Relaxed surfaces of CaMgAl2Li2N4 (P21)

Miller indices refer to the conventional cell with roughly a = 5.6 Å, b = 6.7 Å, c = 5.7 Å, beta = 90.2°. A slab's termination, or an adsorbate's site, needn't be the most stable one. Unless it was free, the lattice is the bulk crystal's, which may come from another functional.

A (102) slab (16 Al, 8 Ca, 16 Li, 8 Mg and 32 N atoms), relaxed in r2SCAN:
80
Lattice="6.6346 0 0 0 12.5695 0 0 0 24.4071" pbc="T T F"
Li 2.628 5.549 7.417
Li 0.707 11.625 7.506
Al 5.719 5.294 7.965
Al 4.175 11.4 8.008
N 0.783 4.632 8.078
Ca 5.735 2.32 8.247
N 2.457 10.821 8.198
Ca 2.371 2.794 8.271
N 4.24 4.315 8.343
N 5.649 10.364 8.296
Mg 4.335 8.497 8.404
Mg 1.114 9.157 8.512
N 4.098 0.591 8.635
N 0.898 0.979 8.648
N 5.837 7.011 8.59
N 2.449 7.4 8.552
Al 1.001 6.327 9.022
Al 2.323 12.527 9.135
Li 3.87 6.154 9.281
Li 6.049 12.471 9.252
Li 0.665 4.039 10.068
Li 2.715 10.266 10.126
Al 5.738 10.237 10.222
Al 4.197 3.934 10.279
N 2.495 3.208 10.699
N 0.805 9.532 10.653
Mg 4.313 0.977 10.793
N 5.626 2.828 10.817
Mg 0.933 1.603 10.921
N 0.957 5.891 10.944
N 4.311 9.263 10.917
Ca 5.779 7.362 10.967
Ca 2.479 7.761 10.982
N 2.416 12.292 11.03
N 5.869 11.936 11.106
N 4.069 5.609 11.241
Al 0.953 11.209 11.574
Al 2.357 4.893 11.668
Li 5.981 4.913 11.8
Li 4.031 11.138 11.771
Li 2.664 2.66 12.607
Li 0.714 9.004 12.636
Al 5.674 2.68 12.739
Al 4.27 8.933 12.833
N 0.752 1.963 13.166
N 2.552 8.206 13.302
Ca 2.462 0.211 13.44
N 5.734 7.85 13.377
Ca 5.796 12.381 13.425
N 4.275 1.681 13.464
Mg 4.25 5.97 13.486
N 0.993 10.879 13.491
N 2.308 4.744 13.59
Mg 0.995 6.595 13.614
N 5.812 4.364 13.708
N 4.122 10.61 13.755
Al 0.88 3.639 14.128
Al 2.421 9.905 14.185
Li 3.983 3.533 14.339
Li 6.032 9.876 14.281
Li 0.552 1.418 15.126
Li 2.732 7.671 15.155
Al 5.641 7.615 15.273
Al 4.318 1.245 15.385
N 2.52 0.562 15.817
N 4.215 6.593 15.759
N 0.781 6.982 15.772
N 5.766 0.172 15.855
Mg 4.431 10.985 15.895
Mg 1.018 11.645 16.003
N 0.922 3.257 16.065
Ca 5.689 4.779 16.136
N 2.332 9.778 16.111
Ca 2.417 5.253 16.16
N 5.774 9.321 16.209
N 4.101 2.94 16.329
Al 2.402 2.279 16.442
Al 0.858 8.742 16.399
Li 4.024 8.518 16.901
Li 5.945 2.023 16.99

A (101) slab (12 Al, 6 Ca, 12 Li, 6 Mg and 24 N atoms), relaxed in r2SCAN:
60
Lattice="6.6346 0 0 0 7.9941 0 0 0 26.9806" pbc="T T F"
Li 0.739 1.474 7.588
N 2.473 0.194 7.916
Mg 0.908 6.993 7.906
Al 4.2 0.742 7.953
N 5.773 7.876 8.004
N 4.08 2.176 9.161
N 0.915 2.507 9.301
Al 2.338 1.376 9.426
Ca 5.758 3.909 9.356
Li 6.061 1.278 9.503
Ca 2.463 4.225 9.494
Li 2.792 6.898 9.55
N 0.759 6.044 9.744
Al 5.634 6.872 9.667
N 4.28 5.687 10.057
N 5.842 0.155 11.088
N 2.405 0.497 11.096
Mg 4.322 1.809 11.306
Al 0.923 7.314 11.25
Li 0.671 4.863 11.526
Li 4.006 7.18 11.472
Mg 0.937 2.327 11.632
Al 4.226 4.763 11.731
N 5.647 3.53 11.9
N 2.527 3.906 11.898
N 0.956 6.366 12.928
N 4.072 6.053 13.165
Al 2.369 5.21 13.318
Li 5.999 5.202 13.447
Ca 5.784 7.824 13.443
Ca 2.466 0.17 13.538
Li 2.682 2.792 13.534
Al 5.686 2.784 13.663
N 0.755 1.941 13.816
N 4.273 1.628 14.052
N 5.845 4.089 15.083
N 2.329 4.464 15.081
Al 0.909 3.231 15.25
Mg 4.255 5.667 15.349
Li 0.689 0.814 15.508
Li 3.989 3.131 15.454
Al 4.241 0.68 15.731
Mg 1.004 6.185 15.675
N 5.722 7.497 15.885
N 2.524 7.839 15.893
N 0.963 2.308 16.923
N 4.076 1.95 17.237
Al 2.317 1.122 17.313
Li 6.11 1.097 17.431
Ca 5.78 3.769 17.487
Li 2.744 6.716 17.477
Ca 2.44 4.086 17.624
Al 5.655 6.618 17.555
N 4.233 5.487 17.679
N 0.763 5.818 17.82
N 2.455 0.118 18.977
Al 0.882 7.252 19.028
Mg 4.226 1.001 19.075
N 5.79 7.8 19.064
Li 4.056 6.52 19.392

A (100) slab (8 Al, 4 Ca, 8 Li, 4 Mg and 16 N atoms), relaxed in r2SCAN:
40
Lattice="5.7347 0 0 0 6.6346 0 0 0 25.9344" pbc="T T F"
Ca 5.585 2.447 7.682
Mg 2.684 0.913 8.254
N 1.75 2.53 8.939
N 5.019 4.211 8.89
N 2.115 5.767 8.876
N 4.537 0.831 8.976
Al 3.943 5.623 9.333
Li 0.646 0.404 9.408
Li 3.67 2.881 9.419
Al 1.102 4.312 9.352
Al 4.575 0.92 10.913
Al 1.777 2.362 10.9
Li 4.941 3.997 10.911
Li 2.032 6.07 10.908
N 1.152 4.093 11.322
N 3.95 5.804 11.306
N 0.697 0.967 11.438
N 3.561 2.339 11.636
Mg 2.903 4.329 12.531
Ca 0.114 5.764 12.765
Ca 5.621 2.447 13.17
Mg 2.832 1.012 13.403
N 2.174 5.656 14.299
N 5.038 4.284 14.496
N 4.583 0.775 14.612
N 1.785 2.486 14.629
Li 0.794 0.68 15.023
Li 3.703 2.752 15.027
Al 1.16 4.238 15.022
Al 3.957 5.679 15.034
Li 5.088 3.721 16.526
Li 2.065 6.198 16.515
Al 4.632 0.995 16.582
Al 1.791 2.305 16.601
N 0.715 0.894 17.044
N 1.198 4.148 16.959
N 3.985 5.848 16.995
N 3.62 2.45 17.059
Mg 3.051 4.23 17.68
Ca 0.15 5.764 18.252

A (11-1) slab (24 Al, 12 Ca, 24 Li, 12 Mg and 48 N atoms), relaxed in r2SCAN with the first 44 atoms held:
120
Lattice="8.692 0 0 -1.3772 14.3606 0 0 0 24.9333" pbc="T T F"
Li 0.861 4.19 10.577
Li 4.519 11.37 10.577
Li 2.855 5.278 10.933
Li 6.513 12.459 10.933
N 4.533 3.973 11.047
N -0.502 11.153 11.047
Li 4.372 0.084 11.205
Li -0.663 7.264 11.205
Ca 5.436 6.206 11.272
Ca 0.401 13.387 11.272
N 2.664 1.389 11.511
N 6.321 8.57 11.511
Al 6.632 0.922 11.751
Al 1.598 8.102 11.751
N 3.198 7.057 11.912
N 6.855 14.237 11.912
Al 3.162 3.133 12.122
Al 6.819 10.313 12.122
Mg 0.545 1.762 12.292
N 7.103 2.679 12.344
Mg 4.203 8.942 12.292
N 2.069 9.859 12.344
N 1.745 4.317 12.392
N 5.402 11.498 12.392
Al 5.533 3.708 12.667
Ca 8.172 4.949 12.707
Al 0.498 10.888 12.667
Ca 3.137 12.129 12.707
N 0.479 7.134 12.997
N 4.136 14.314 12.997
Al 2.077 6.075 13.134
Al 5.735 13.255 13.134
N 5.937 5.429 13.457
N 0.903 12.609 13.457
Mg 3.519 0.784 13.584
Mg 7.177 7.964 13.584
N 4.173 2.848 13.727
Li 4.437 6.77 13.661
N -0.862 10.028 13.727
Li -0.598 13.951 13.661
Li 5.925 1.61 14
Li 0.891 8.791 14
Li 7.919 2.699 14.356
Li 2.885 9.879 14.356
Li 7.547 4.759 6.809
Li 2.512 11.94 6.809
Li 2.819 0.564 7.506
Li 6.477 7.745 7.506
N -0.623 6.535 7.652
N 3.034 13.715 7.652
Ca 5.296 1.763 7.751
Ca 0.261 8.943 7.751
N 6.212 3.976 8.161
N 1.178 11.156 8.161
N 3.195 2.426 8.48
N 6.853 9.606 8.48
Al 1.745 3.542 8.552
Al 5.403 10.722 8.552
Al 6.766 5.69 8.757
Al 1.731 12.87 8.757
Mg 4.306 4.381 8.94
Mg -0.729 11.562 8.94
N 2.086 5.257 9.022
N 5.351 6.875 9.026
N 5.743 12.437 9.022
N 0.316 14.056 9.026
Ca 8.179 0.304 9.186
Al 0.467 6.289 9.171
Ca 3.145 7.484 9.186
Al 4.124 13.469 9.171
N 0.522 2.524 9.512
N 4.18 9.704 9.512
Al 2.076 1.407 9.707
Al 5.734 8.588 9.707
N 5.953 0.854 9.96
Mg 7.223 3.32 9.963
N 0.918 8.035 9.96
Mg 2.188 10.5 9.963
Li 4.468 2.184 10.245
Li -0.567 9.364 10.245
N 7.84 5.427 10.331
N 2.805 12.607 10.331
N 0.867 1.402 14.472
N 4.524 8.582 14.472
Li 4.382 4.596 14.558
Li -0.653 11.776 14.558
Ca 1.724 3.669 14.892
Ca 5.382 10.85 14.892
N 2.628 6.03 14.991
N 6.285 13.21 14.991
Al 6.621 5.594 15.16
Al 1.586 12.775 15.16
N 8.203 4.535 15.269
Mg 0.47 6.5 15.349
N 3.168 11.716 15.269
Mg 4.127 13.68 15.349
N 3.532 0.121 15.655
Al 8.236 0.591 15.667
N 7.189 7.301 15.655
Al 3.201 7.771 15.667
N 6.809 1.757 15.849
N 1.774 8.938 15.849
Al 1.958 1.134 16.025
Al 5.616 8.314 16.025
Al 7.083 3.496 16.305
Al 2.048 10.676 16.305
Ca 4.514 2.283 16.355
Ca -0.521 9.463 16.355
N 5.599 4.575 16.472
N 0.564 11.755 16.472
Mg 3.699 5.392 16.814
Mg 7.357 12.573 16.814
N 2.392 2.756 16.89
N 6.05 9.937 16.89
N 0.701 0.173 17.099
N 4.358 7.353 17.099
Li 5.989 6.314 17.484
Li 0.954 13.495 17.484
Li 1.118 1.915 18.079
Li 4.776 9.095 18.079

A (100) slab (16 Al, 8 Ca, 16 Li, 8 Mg and 32 N atoms), relaxed in r2SCAN:
80
Lattice="6.6346 0 0 0 11.4693 0 0 0 26.5668" pbc="T T F"
Ca 5.944 5.551 7.822
Ca 2.367 0.138 8.001
Li 3.715 8.224 8.459
Mg 0.88 3.125 8.725
Mg 0.892 8.61 8.711
Li 2.257 5.847 8.906
N 5.613 3.597 8.984
N 4.215 6.385 9.04
N 4.147 0.668 9.22
N 5.617 9.24 9.164
N 2.501 9.647 9.191
N 0.75 1.189 9.268
N 2.503 3.916 9.332
N 0.58 6.742 9.273
Al 5.55 1.769 9.604
Al 4.173 4.564 9.681
Al 4.235 10.356 9.734
Li 0.275 10.783 9.677
Li 2.831 2.026 9.753
Al 5.527 7.467 9.816
Li 6.087 3.801 11.074
Al 0.864 1.106 11.2
Al 2.286 3.903 11.233
Li 3.695 6.59 11.152
Al 0.829 6.697 11.204
Al 2.283 9.531 11.187
Li 3.932 0.78 11.25
Li 5.991 9.382 11.311
N 5.761 1.799 11.575
N 4.022 4.577 11.594
N 5.72 7.448 11.657
N 3.998 10.241 11.662
N 0.899 10.706 11.696
N 2.299 2.098 11.947
N 0.908 4.91 11.892
N 2.176 7.809 11.996
Mg 4.308 2.85 12.809
Ca 5.639 5.563 13.049
Mg 4.23 8.455 12.952
Ca 5.714 11.347 13.109
Ca 2.397 0.033 13.457
Ca 2.321 5.816 13.518
Mg 0.913 2.925 13.615
Mg 0.991 8.53 13.758
N 5.493 3.57 14.57
N 5.616 9.282 14.62
N 4.225 6.469 14.675
N 4.216 0.674 14.871
N 0.68 1.139 14.905
N 2.402 3.932 14.91
N 0.705 6.803 14.972
N 2.444 9.581 14.992
Li 2.674 1.998 15.256
Al 5.604 7.477 15.334
Li 0.615 10.599 15.317
Al 5.6 1.849 15.38
Al 4.146 4.683 15.363
Li 0.378 4.79 15.415
Al 4.181 10.274 15.367
Li 2.77 7.578 15.493
Al 0.918 1.024 16.832
Al 2.21 3.913 16.751
Li 6.148 9.354 16.814
Li 3.592 0.597 16.89
Al 0.856 6.816 16.886
Al 2.233 9.611 16.963
N 5.82 7.464 17.235
N 3.898 4.637 17.294
N 4.067 10.191 17.299
N 0.83 10.712 17.347
N 5.819 1.733 17.376
N 2.3 2.14 17.402
N 0.898 4.994 17.527
N 2.295 7.783 17.583
Li 5.574 5.533 17.661
Mg 4.197 8.255 17.842
Mg 4.21 2.77 17.856
Li 0.398 3.155 18.108
Ca 5.685 11.242 18.566
Ca 2.627 5.828 18.745
